Relaxed surfaces of Li2Sm2Zn15 (R-3m)

Miller indices refer to the conventional cell with roughly a = 9.1 Å, c = 13.1 Å. A slab's termination, or an adsorbate's site, needn't be the most stable one. Unless it was free, the lattice is the bulk crystal's, which may come from another functional.

A (10-11) slab (4 Li, 4 Sm and 30 Zn atoms), relaxed in RPBE with the first 19 atoms held:
38
Lattice="6.9106 0 0 -0.7964 6.8645 0 0 0 28.1869" pbc="T T F"
Zn 1.805 0.209 10.833
Zn 6.114 5.047 10.833
Sm 4.019 2.576 11.139
Zn 0.543 2.649 11.205
Zn 3.545 6.02 11.205
Zn 6.512 0.355 12.231
Zn 1.772 1.554 13.257
Zn 4.775 4.925 13.257
Sm 1.299 4.998 13.323
Zn 4.309 0.5 13.629
Zn 6.114 2.527 13.629
Zn 3.545 2.997 14.558
Li -0.753 6.826 14.97
Zn 2.659 0.709 15.645
Zn 1.009 2.736 15.645
Zn 5.716 4.142 15.645
Zn 3.513 5.547 15.645
Li 5.274 1.458 16.319
Zn 0.976 5.286 16.732
Li 0.276 5.909 7.805
Zn 4.168 2.443 8.058
Zn 1.657 1.968 8.737
Zn 4.35 4.992 8.737
Zn 3.503 0.079 8.762
Zn 6.439 3.376 8.762
Li 6.168 0.661 9.393
Zn 1.799 4.553 9.783
Zn 0.992 0.93 17.667
Zn 5.305 5.772 17.667
Zn -0.218 3.348 18.031
Sm 3.209 3.297 17.98
Zn 2.763 6.695 18.031
Zn 5.737 1.045 19.279
Sm 0.445 5.759 20.015
Zn 0.998 2.351 20.228
Zn 3.894 5.602 20.228
Zn 3.361 1.194 20.422
Zn 5.315 3.388 20.422

A (10-11) slab (4 Li, 4 Sm and 30 Zn atoms), relaxed in RPBE with the first 28 atoms held:
38
Lattice="6.9106 0 0 -0.7964 6.8645 0 0 0 28.1869" pbc="T T F"
Zn 3.361 1.194 6.515
Zn 5.315 3.388 6.515
Zn 0.998 2.351 6.709
Zn 3.894 5.602 6.709
Sm 0.445 5.759 6.922
Zn 5.737 1.045 7.658
Zn -0.218 3.348 8.905
Zn 2.763 6.695 8.905
Sm 3.209 3.297 8.956
Zn 0.992 0.93 9.269
Zn 5.305 5.772 9.269
Zn 0.976 5.286 10.205
Li 5.274 1.458 10.617
Zn 2.659 0.709 11.292
Zn 1.009 2.736 11.292
Zn 5.716 4.142 11.292
Zn 3.513 5.547 11.292
Li -0.753 6.826 11.966
Zn 3.545 2.997 12.379
Zn 4.309 0.5 13.308
Zn 6.114 2.527 13.308
Sm 1.299 4.998 13.614
Zn 1.772 1.554 13.68
Zn 4.775 4.925 13.68
Zn 6.512 0.355 14.706
Zn 0.543 2.649 15.732
Zn 3.545 6.02 15.732
Sm 4.019 2.576 15.798
Zn 1.829 0.178 16.145
Zn 6.148 5.027 16.145
Zn 1.82 4.534 17.168
Li 6.174 0.656 17.542
Zn 3.524 0.063 18.196
Zn 1.674 1.955 18.211
Zn 6.458 3.357 18.196
Zn 4.365 4.977 18.211
Zn 4.19 2.423 18.884
Li 0.284 5.902 19.132

A (10-11) slab with H added as an adsorbate (1 H, 4 Li, 4 Sm and 30 Zn atoms), relaxed in RPBE with the first 27 atoms held:
39
Lattice="6.9106 0 0 -0.7964 6.8645 0 0 0 28.1869" pbc="T T F"
Li 0.276 5.909 6.555
Zn 4.168 2.443 6.808
Zn 3.503 0.079 7.512
Zn 1.657 1.968 7.487
Zn 6.439 3.376 7.512
Zn 4.35 4.992 7.487
Li 6.168 0.661 8.143
Zn 1.799 4.553 8.533
Zn 1.805 0.209 9.583
Zn 6.114 5.047 9.583
Sm 4.019 2.576 9.889
Zn 0.543 2.649 9.955
Zn 3.545 6.02 9.955
Zn 6.512 0.355 10.981
Zn 1.772 1.554 12.007
Zn 4.775 4.925 12.007
Sm 1.299 4.998 12.073
Zn 4.309 0.5 12.379
Zn 6.114 2.527 12.379
Zn 3.545 2.997 13.308
Li -0.753 6.826 13.72
Zn 2.659 0.709 14.395
Zn 1.009 2.736 14.395
Zn 5.716 4.142 14.395
Zn 3.513 5.547 14.395
Li 5.274 1.458 15.069
Zn 0.976 5.286 15.482
Zn 5.342 5.819 16.348
Zn 1.001 0.951 16.436
Zn -0.309 3.347 16.744
Sm 3.209 3.28 16.744
Zn 2.769 6.679 16.793
Zn 5.718 1.046 18.036
Zn 4.082 5.565 18.843
Sm 0.449 5.763 18.808
Zn 0.96 2.493 18.893
Zn 3.293 1.296 19.134
Zn 5.296 3.324 19.219
H 2.757 0.012 20.119

A (10-11) slab with H added as an adsorbate (1 H, 4 Li, 4 Sm and 30 Zn atoms), relaxed in RPBE with the first 27 atoms held:
39
Lattice="6.9106 0 0 -0.7964 6.8645 0 0 0 28.1869" pbc="T T F"
Li 0.276 5.909 6.555
Zn 4.168 2.443 6.808
Zn 3.503 0.079 7.512
Zn 1.657 1.968 7.487
Zn 6.439 3.376 7.512
Zn 4.35 4.992 7.487
Li 6.168 0.661 8.143
Zn 1.799 4.553 8.533
Zn 1.805 0.209 9.583
Zn 6.114 5.047 9.583
Sm 4.019 2.576 9.889
Zn 0.543 2.649 9.955
Zn 3.545 6.02 9.955
Zn 6.512 0.355 10.981
Zn 1.772 1.554 12.007
Zn 4.775 4.925 12.007
Sm 1.299 4.998 12.073
Zn 4.309 0.5 12.379
Zn 6.114 2.527 12.379
Zn 3.545 2.997 13.308
Li -0.753 6.826 13.72
Zn 2.659 0.709 14.395
Zn 1.009 2.736 14.395
Zn 5.716 4.142 14.395
Zn 3.513 5.547 14.395
Li 5.274 1.458 15.069
Zn 0.976 5.286 15.482
Zn 0.977 0.905 16.405
Zn 5.304 5.751 16.409
Zn 2.782 6.778 16.725
Zn -0.216 3.317 16.763
Sm 3.169 3.331 16.813
Zn 5.722 0.973 18.036
H 2.496 4.456 18.699
Sm 0.542 5.663 18.738
Zn 0.987 2.174 18.981
Zn 3.974 5.555 18.998
Zn 3.399 1.156 19.187
Zn 5.403 3.309 19.17

A (10-11) slab with H added as an adsorbate (1 H, 4 Li, 4 Sm and 30 Zn atoms), relaxed in RPBE with the first 28 atoms held:
39
Lattice="6.9106 0 0 -0.7964 6.8645 0 0 0 28.1869" pbc="T T F"
Zn 3.361 1.194 6.515
Zn 5.315 3.388 6.515
Zn 0.998 2.351 6.709
Zn 3.894 5.602 6.709
Sm 0.445 5.759 6.922
Zn 5.737 1.045 7.658
Zn -0.218 3.348 8.905
Zn 2.763 6.695 8.905
Sm 3.209 3.297 8.956
Zn 0.992 0.93 9.269
Zn 5.305 5.772 9.269
Zn 0.976 5.286 10.205
Li 5.274 1.458 10.617
Zn 2.659 0.709 11.292
Zn 1.009 2.736 11.292
Zn 5.716 4.142 11.292
Zn 3.513 5.547 11.292
Li -0.753 6.826 11.966
Zn 3.545 2.997 12.379
Zn 4.309 0.5 13.308
Zn 6.114 2.527 13.308
Sm 1.299 4.998 13.614
Zn 1.772 1.554 13.68
Zn 4.775 4.925 13.68
Zn 6.512 0.355 14.706
Zn 0.543 2.649 15.732
Zn 3.545 6.02 15.732
Sm 4.019 2.576 15.798
Zn 1.872 0.183 16.072
Zn 6.146 5.072 16.069
Zn 1.798 4.561 17.254
Li 6.259 0.727 17.645
Zn 3.62 0.139 18.107
Zn 1.686 1.962 18.137
Zn 6.422 3.518 18.095
Zn 4.36 5.05 18.214
Zn 4.176 2.526 18.849
H 0.629 1.026 19.092
Li 0.333 6.074 19.118

A (10-11) slab with H added as an adsorbate (1 H, 4 Li, 4 Sm and 30 Zn atoms), relaxed in RPBE with the first 28 atoms held:
39
Lattice="6.9106 0 0 -0.7964 6.8645 0 0 0 28.1869" pbc="T T F"
Zn 3.361 1.194 6.515
Zn 5.315 3.388 6.515
Zn 0.998 2.351 6.709
Zn 3.894 5.602 6.709
Sm 0.445 5.759 6.922
Zn 5.737 1.045 7.658
Zn -0.218 3.348 8.905
Zn 2.763 6.695 8.905
Sm 3.209 3.297 8.956
Zn 0.992 0.93 9.269
Zn 5.305 5.772 9.269
Zn 0.976 5.286 10.205
Li 5.274 1.458 10.617
Zn 2.659 0.709 11.292
Zn 1.009 2.736 11.292
Zn 5.716 4.142 11.292
Zn 3.513 5.547 11.292
Li -0.753 6.826 11.966
Zn 3.545 2.997 12.379
Zn 4.309 0.5 13.308
Zn 6.114 2.527 13.308
Sm 1.299 4.998 13.614
Zn 1.772 1.554 13.68
Zn 4.775 4.925 13.68
Zn 6.512 0.355 14.706
Zn 0.543 2.649 15.732
Zn 3.545 6.02 15.732
Sm 4.019 2.576 15.798
Zn 1.849 0.208 16.118
Zn 6.121 5.004 16.118
Zn 1.755 4.592 17.086
Li 6.205 0.629 17.522
H 3.115 3.38 17.763
Zn -0.354 3.357 18.228
Zn 2.738 6.83 18.228
Zn 1.719 1.873 18.265
Zn 4.452 4.942 18.265
Zn 4.42 2.219 18.93
Li 0.327 5.864 19.196
